Relaxed structures from a DFT study of these cases:
- Os (P63/mmc)
- pseudomorphic Os on Mo(110)

They can include metastable forms and reference structures, such as a clean host or a free molecule. Learned potentials proposed many of the starting structures, and made any amorphous part.

Whole layers (Mo8Os), relaxed in r2SCAN+rVV10 with the first 2 atoms held:
9
Lattice="2.7222 0 0 1.8148 2.5665 0 0 0 37.6" pbc="T T F"
Mo 0 0 2
Mo 0.907 1.283 4.223
Mo 0.002 0.001 6.449
Mo 0.913 1.285 8.674
Mo 1.825 2.565 10.901
Mo 0.916 1.279 13.123
Mo 2.717 0.003 15.347
Mo 3.602 1.3 17.588
Os 2.255 2.253 19.613

Whole layers (Mo8Os), relaxed in r2SCAN+rVV10 with the first 2 atoms held:
9
Lattice="2.7222 0 0 1.8148 2.5665 0 0 0 37.6" pbc="T T F"
Mo 0 0 2
Mo 0.907 1.283 4.223
Mo 1.814 2.565 6.449
Mo 0.906 1.28 8.674
Mo 4.532 2.564 10.901
Mo 3.625 1.279 13.123
Mo 1.823 2.552 15.346
Mo 0.938 1.252 17.588
Os 2.285 0.299 19.613

Whole layers (Mo8Os), relaxed in PBEsol with the first 2 atoms held:
9
Lattice="2.7103 0 0 1.8069 2.5553 0 0 0 37.4361" pbc="T T F"
Mo 0 0 1.991
Mo 0.903 1.278 4.204
Mo 1.807 2.554 6.418
Mo 0.903 1.276 8.632
Mo 2.707 0.001 10.849
Mo 3.611 1.277 13.062
Mo 1.818 2.545 15.273
Mo 0.939 1.249 17.505
Os 2.272 0.306 19.529

Whole layers (Mo8Os), relaxed in rev-vdW-DF2 with the first 2 atoms held:
9
Lattice="2.7268 0 0 1.8179 2.5708 0 0 0 37.6635" pbc="T T F"
Mo 0 0 2.003
Mo 0.909 1.285 4.23
Mo 0.002 0.001 6.457
Mo 0.913 1.287 8.684
Mo 2.729 0.005 10.915
Mo 3.639 1.291 13.141
Mo 1.836 2.568 15.366
Mo 0.953 1.265 17.61
Os 2.291 0.319 19.647

Whole layers (Mo8Os), relaxed in RPBE with the first 2 atoms held:
9
Lattice="2.7495 0 0 1.833 2.5923 0 0 0 37.9779" pbc="T T F"
Mo 0 0 2.02
Mo 0.917 1.296 4.265
Mo 0.001 0.001 6.513
Mo 0.918 1.298 8.759
Mo 2.749 0.004 11.008
Mo 3.666 1.3 13.253
Mo 1.847 2.586 15.497
Mo 0.956 1.273 17.762
Os 2.305 0.318 19.808

Whole layers (Mo8Os2), relaxed in r2SCAN+rVV10 with the first 2 atoms held:
10
Lattice="2.7222 0 0 1.8148 2.5665 0 0 0 37.6" pbc="T T F"
Mo 0 0 2
Mo 0.907 1.283 4.223
Mo 2.721 0.001 6.449
Mo 3.628 1.285 8.673
Mo 2.72 0.002 10.899
Mo 3.625 1.286 13.126
Mo 2.714 0.005 15.344
Mo 3.627 1.284 17.569
Os 2.082 2.376 19.726
Os 3.37 1.466 21.727

Whole layers (Mo8Os2), relaxed in r2SCAN+rVV10 with the first 2 atoms held:
10
Lattice="2.7222 0 0 1.8148 2.5665 0 0 0 37.6" pbc="T T F"
Mo 0 0 2
Mo 0.907 1.283 4.223
Mo 0.001 0 6.449
Mo 0.908 1.284 8.673
Mo 0.002 0.001 10.899
Mo 0.911 1.284 13.126
Mo 1.822 2.565 15.344
Mo 3.63 1.287 17.569
Os 2.452 0.196 19.726
Os 1.164 1.107 21.727

Whole layers (Mo8Os2), relaxed in PBEsol with the first 2 atoms held:
10
Lattice="2.7103 0 0 1.8069 2.5553 0 0 0 37.4361" pbc="T T F"
Mo 0 0 1.991
Mo 0.903 1.278 4.204
Mo 1.809 2.554 6.418
Mo 0.907 1.276 8.631
Mo 1.813 2.553 10.847
Mo 0.912 1.274 13.064
Mo 1.821 2.548 15.271
Mo 0.914 1.271 17.488
Os 2.408 0.215 19.647
Os 1.121 1.125 21.652

Whole layers (Mo8Os2), relaxed in rev-vdW-DF2 with the first 2 atoms held:
10
Lattice="2.7268 0 0 1.8179 2.5708 0 0 0 37.6635" pbc="T T F"
Mo 0 0 2.003
Mo 0.909 1.285 4.23
Mo 1.819 2.57 6.457
Mo 0.911 1.284 8.684
Mo 1.821 2.568 10.913
Mo 0.913 1.281 13.143
Mo 1.829 2.562 15.363
Mo 0.919 1.278 17.592
Os 2.415 0.22 19.763
Os 1.123 1.133 21.782

Whole layers (Mo8Os2), relaxed in RPBE with the first 2 atoms held:
10
Lattice="2.7495 0 0 1.833 2.5923 0 0 0 37.9779" pbc="T T F"
Mo 0 0 2.02
Mo 0.917 1.296 4.265
Mo 0.001 0 6.513
Mo 0.918 1.296 8.758
Mo 0.003 0.001 11.006
Mo 0.922 1.297 13.255
Mo 1.844 2.589 15.494
Mo 0.925 1.297 17.743
Os 2.446 0.222 19.927
Os 1.145 1.142 21.952

Whole layers (Mo8Os3), relaxed in r2SCAN+rVV10 with the first 2 atoms held:
11
Lattice="2.7222 0 0 1.8148 2.5665 0 0 0 37.6" pbc="T T F"
Mo 0 0 2
Mo 0.907 1.283 4.223
Mo 2.721 0.001 6.449
Mo 3.627 1.286 8.675
Mo 2.719 0.004 10.902
Mo 3.627 1.287 13.127
Mo 0.002 0.001 15.346
Mo 0.918 1.278 17.575
Os 2.381 0.244 19.686
Os 1.099 1.153 21.86
Os 2.501 2.084 23.882

Whole layers (Mo8Os3), relaxed in r2SCAN+rVV10 with the first 2 atoms held:
11
Lattice="2.7222 0 0 1.8148 2.5665 0 0 0 37.6" pbc="T T F"
Mo 0 0 2
Mo 0.907 1.283 4.223
Mo 0.001 0 6.449
Mo 0.908 1.284 8.675
Mo 0.002 0 10.9
Mo 0.911 1.282 13.125
Mo 1.823 2.562 15.345
Mo 0.914 1.278 17.569
Os 2.507 0.154 19.723
Os 1.214 1.068 21.808
Os 2.509 0.153 23.813

Whole layers (Mo8Os3), relaxed in PBEsol with the first 2 atoms held:
11
Lattice="2.7103 0 0 1.8069 2.5553 0 0 0 37.4361" pbc="T T F"
Mo 0 0 1.991
Mo 0.903 1.278 4.204
Mo 0.001 0 6.417
Mo 0.905 1.278 8.633
Mo 0.002 0 10.848
Mo 0.906 1.277 13.063
Mo 1.82 2.549 15.273
Mo 0.926 1.264 17.483
Os 2.392 0.229 19.639
Os 1.1 1.143 21.728
Os 2.388 0.232 23.737

Whole layers (Mo8Os3), relaxed in rev-vdW-DF2 with the first 2 atoms held:
11
Lattice="2.7268 0 0 1.8179 2.5708 0 0 0 37.6635" pbc="T T F"
Mo 0 0 2.003
Mo 0.909 1.285 4.23
Mo 0.001 0 6.457
Mo 0.91 1.285 8.686
Mo 1.819 2.57 10.915
Mo 0.912 1.285 13.144
Mo 1.831 2.564 15.367
Mo 0.933 1.273 17.591
Os 2.404 0.235 19.76
Os 1.106 1.154 21.865
Os 2.4 0.238 23.888

Whole layers (Mo8Os3), relaxed in RPBE with the first 2 atoms held:
11
Lattice="2.7495 0 0 1.833 2.5923 0 0 0 37.9779" pbc="T T F"
Mo 0 0 2.02
Mo 0.917 1.296 4.265
Mo 1.832 2.59 6.511
Mo 0.914 1.292 8.758
Mo 1.828 2.586 11.005
Mo 0.911 1.288 13.252
Mo 1.835 2.577 15.493
Mo 0.925 1.275 17.735
Os 2.432 0.212 19.919
Os 1.125 1.136 22.032
Os 2.429 0.214 24.062

Whole layers (Mo8Os), relaxed in PBEsol with the first 2 atoms held:
9
Lattice="2.7103 0 0 1.8069 2.5553 0 0 0 37.4361" pbc="T T F"
Mo 0 0 1.991
Mo 0.903 1.278 4.204
Mo 0 0 6.417
Mo 3.614 1.278 8.633
Mo 1.809 2.554 10.849
Mo 0.915 1.269 13.058
Mo 1.82 2.546 15.275
Os 3.275 1.517 17.425
Mo 1.966 2.444 19.509

Whole layers (Mo8Os), relaxed in rev-vdW-DF2 with the first 2 atoms held:
9
Lattice="2.7268 0 0 1.8179 2.5708 0 0 0 37.6635" pbc="T T F"
Mo 0 0 2.003
Mo 0.909 1.285 4.23
Mo 0 0 6.456
Mo 3.635 1.285 8.685
Mo 1.82 2.569 10.915
Mo 0.92 1.276 13.137
Mo 1.83 2.56 15.366
Os 3.288 1.529 17.53
Mo 1.974 2.46 19.628

Whole layers (Mo8Os), relaxed in RPBE with the first 2 atoms held:
9
Lattice="2.7495 0 0 1.833 2.5923 0 0 0 37.9779" pbc="T T F"
Mo 0 0 2.02
Mo 0.917 1.296 4.265
Mo 1.833 2.592 6.512
Mo 0.917 1.295 8.76
Mo 1.837 2.589 11.008
Mo 0.929 1.286 13.25
Mo 1.845 2.582 15.498
Os 3.338 1.527 17.68
Mo 2.016 2.463 19.785

Whole layers (Mo8Os), relaxed in r2SCAN+rVV10 with the first 2 atoms held:
9
Lattice="2.7222 0 0 1.8148 2.5665 0 0 0 37.6" pbc="T T F"
Mo 0 0 2
Mo 0.907 1.283 4.223
Mo 0 0 6.448
Mo 3.629 1.283 8.675
Mo 1.817 2.565 10.901
Mo 0.915 1.279 13.121
Mo 2.723 0.002 15.348
Os 3.388 1.455 17.504
Mo 2.078 2.384 19.581
